Relaxed structures from a DFT study of gaseous Ir(MeCp); name: (methylcyclopentadienyl)iridium

They can include metastable forms and fragments. An ion may have rearranged or come apart. Learned potentials proposed many of the starting structures.

The neutral form of Ir(MeCp) (6 C, 7 H and 1 Ir atoms, triplet), relaxed in ωB97X-D3(BJ):
14
pbc="F F F"
Ir -0.47 -0.584 -1.801
C -0.347 1.11 -0.307
C -0.263 -0.085 0.473
C -1.177 -0.465 1.6
C 0.858 -0.843 0.012
C 1.467 -0.136 -1.084
C 0.709 1.093 -1.284
H -1.083 1.902 -0.174
H -1.259 -1.559 1.693
H -2.187 -0.056 1.448
H -0.798 -0.074 2.559
H 1.195 -1.792 0.429
H 2.39 -0.41 -1.594
H 0.965 1.899 -1.972

The cation of Ir(MeCp) (6 C, 7 H and 1 Ir atoms, charge +1, doublet), relaxed in ωB97X-D3(BJ):
14
pbc="F F F"
Ir -0.535 -0.6 -1.577
C -0.31 1.162 -0.291
C -0.266 -0.093 0.45
C -1.203 -0.487 1.545
C 0.917 -0.832 0.039
C 1.476 -0.132 -1.063
C 0.721 1.111 -1.259
H -1.046 1.955 -0.159
H -1.263 -1.58 1.647
H -2.209 -0.077 1.378
H -0.826 -0.078 2.497
H 1.261 -1.777 0.459
H 2.344 -0.439 -1.65
H 0.937 1.866 -2.017

The anion of Ir(MeCp) (6 C, 7 H and 1 Ir atoms, charge -1, quartet), relaxed in ωB97X-D3(BJ):
14
pbc="F F F"
Ir 0.576 -0.328 -1.809
C -0.213 1.147 -0.304
C -0.472 -0.184 0.171
C -1.817 -0.755 0.518
C 0.799 -0.822 0.376
C 1.835 0.107 0.021
C 1.208 1.326 -0.399
H -0.972 1.901 -0.522
H -1.822 -1.848 0.382
H -2.598 -0.337 -0.138
H -2.099 -0.539 1.567
H 0.946 -1.83 0.767
H 2.908 -0.074 0.083
H 1.721 2.235 -0.713
